Relaxed structures from a DFT study of the etch step (*N)2(*NH)SiCl + H2O(g) → (*N)2SiCl(OH)···*NH2 (H2O adding across the Si-N back bond (to *NH)) on β-Si3N4(0001) with 6.0 NH2 and 6.0 NH per nm²

They can include metastable forms, forms that only their symmetry keeps from distorting, and reference structures, such as a clean host or a free molecule. Many lattices were held, and may come from another functional. Learned potentials proposed many of the starting structures, and made any amorphous part.

A slab (1 Cl, 45 H, 68 N, 1 O and 45 Si atoms), relaxed in r2SCAN+rVV10 with the first 60 atoms held:
160
Lattice="13.1581 0 0 -6.5791 11.3953 0 0 0 25" pbc="T T F"
H 10.907 0.976 6
H 6.859 1.361 6
H 1.971 1.461 6
H 4.328 4.775 6
H 0.28 5.159 6
H 8.55 5.26 6
H -2.251 8.573 6
H 6.859 8.958 6
H 1.971 9.058 6
H 4.546 1.866 6.36
H -0.657 2.727 6.36
H 9.269 3.005 6.359
H -2.033 5.664 6.36
H 5.922 6.525 6.36
H 2.689 6.803 6.359
H 4.546 9.463 6.36
H -0.657 10.323 6.36
H -3.89 10.602 6.359
N 8.772 0 7.197
Si 10.487 0.212 7.197
Si 7.731 1.379 7.197
Si 1.52 2.207 7.197
N -0.203 2.392 7.197
N 4.609 2.426 7.197
N 8.752 2.779 7.197
N 2.193 3.798 7.197
Si 3.908 4.011 7.197
Si 1.152 5.177 7.197
Si 8.099 6.006 7.197
N -1.97 6.225 7.197
N 6.376 6.191 7.197
N 2.173 6.577 7.197
N -4.386 7.597 7.197
Si -2.672 7.809 7.197
Si 7.731 8.975 7.197
Si 1.52 9.804 7.197
N -0.203 9.989 7.197
N 4.609 10.023 7.197
N -4.406 10.375 7.197
N 4.386 0 8.649
N 10.985 1.02 8.649
N 1.97 1.372 8.649
N 6.783 1.406 8.649
Si 5.059 1.591 8.649
Si -1.152 2.42 8.649
Si 9.251 3.586 8.649
N -2.193 3.799 8.649
N 4.406 4.818 8.649
N 0.203 5.205 8.649
N 8.549 5.171 8.649
Si -1.52 5.389 8.649
Si 5.427 6.218 8.649
Si 2.672 7.384 8.649
N 4.386 7.597 8.649
N -2.173 8.617 8.649
N 1.97 8.969 8.649
N 6.782 9.003 8.649
Si 5.059 9.188 8.649
Si -1.152 10.017 8.649
Si -3.908 11.183 8.649
Si 10.505 0.196 10.106
Si 7.742 1.377 10.096
Si 1.521 2.193 10.144
N -0.217 2.404 10.105
N 4.618 2.417 10.088
N 8.758 2.782 10.087
N 2.19 3.787 10.122
Si 3.908 3.999 10.099
Si 1.159 5.178 10.096
Si 8.072 6.011 10.098
N -1.965 6.226 10.078
N 6.347 6.181 10.102
N 2.177 6.586 10.092
N 8.767 7.595 10.115
Si -2.672 7.807 10.099
Si 7.739 8.984 10.097
Si 1.509 9.799 10.104
N -0.213 9.986 10.091
N 4.63 10.011 10.101
N -4.391 10.382 10.097
N 2.208 11.39 10.135
N 6.809 1.405 11.546
Si 5.091 1.591 11.54
Si -1.233 2.47 11.492
Si 9.206 3.617 11.537
N 0.2 5.199 11.541
N 8.497 5.175 11.548
Si -1.516 5.421 11.536
N -2.17 8.597 11.549
N 4.402 0.01 11.616
N 11.018 1.009 11.577
N 1.906 1.342 11.629
N 10.917 3.843 11.592
N 4.364 4.799 11.559
Si 5.398 6.182 11.569
Si 2.67 7.39 11.555
N 1.959 8.967 11.557
N 6.802 8.995 11.552
Si 5.088 9.17 11.557
Si -1.166 10 11.552
Si -3.891 11.179 11.564
N 4.386 7.592 11.655
N 4.607 2.468 12.908
N 8.74 2.724 12.916
N -2.001 6.267 12.926
N 2.181 6.494 12.925
N -0.155 10.01 12.93
N 4.604 10.063 12.938
N -4.299 10.223 12.916
Si 10.463 0.21 13.031
Si 7.716 1.36 13.018
N -0.315 2.648 13.008
Si 3.822 3.978 13.006
Si 1.156 5.138 12.995
Si 8.097 5.988 13.022
N 6.399 6.181 12.957
Si -2.688 7.832 13.035
Si 7.751 8.924 13.008
Si 1.536 9.796 13.02
N 2.104 3.704 13.117
N 8.77 7.559 13.138
H 0.248 0.148 13.211
Si 1.438 2.041 13.206
N 2.189 11.394 13.172
H -0.442 3.604 13.388
H -2.375 5.634 13.632
H 2.929 6.436 13.62
H -0.518 10.647 13.638
H 4.33 1.847 13.664
H -0.898 2.11 13.68
H 9.343 2.926 13.705
H 6.057 6.848 13.65
H 4.236 9.431 13.651
H -4.247 10.761 13.778
O 0.683 0.652 13.916
N 6.751 1.303 14.44
N 4.215 4.89 14.423
N 0.139 5.09 14.393
N 8.667 5.164 14.435
N 6.779 8.887 14.432
N 2.111 8.97 14.417
N 11.01 1.027 14.464
N -2.169 8.489 14.535
H 5.196 5.099 14.557
H -0.48 5.866 14.585
H 1.821 8.013 14.565
H -1.176 8.69 14.573
H 6.185 9.681 14.625
H 6.093 2.038 14.654
H 8.169 4.334 14.729
H 11.872 0.7 14.89
H -2.668 9.301 14.874
H 10.316 1.24 15.166
Cl 2.678 1.755 15.165
H 0.581 4.731 15.23
H 8.815 5.785 15.221
H 7.169 0.909 15.27
H 3.82 4.473 15.259
H 7.313 8.646 15.259
H 2.104 9.501 15.277
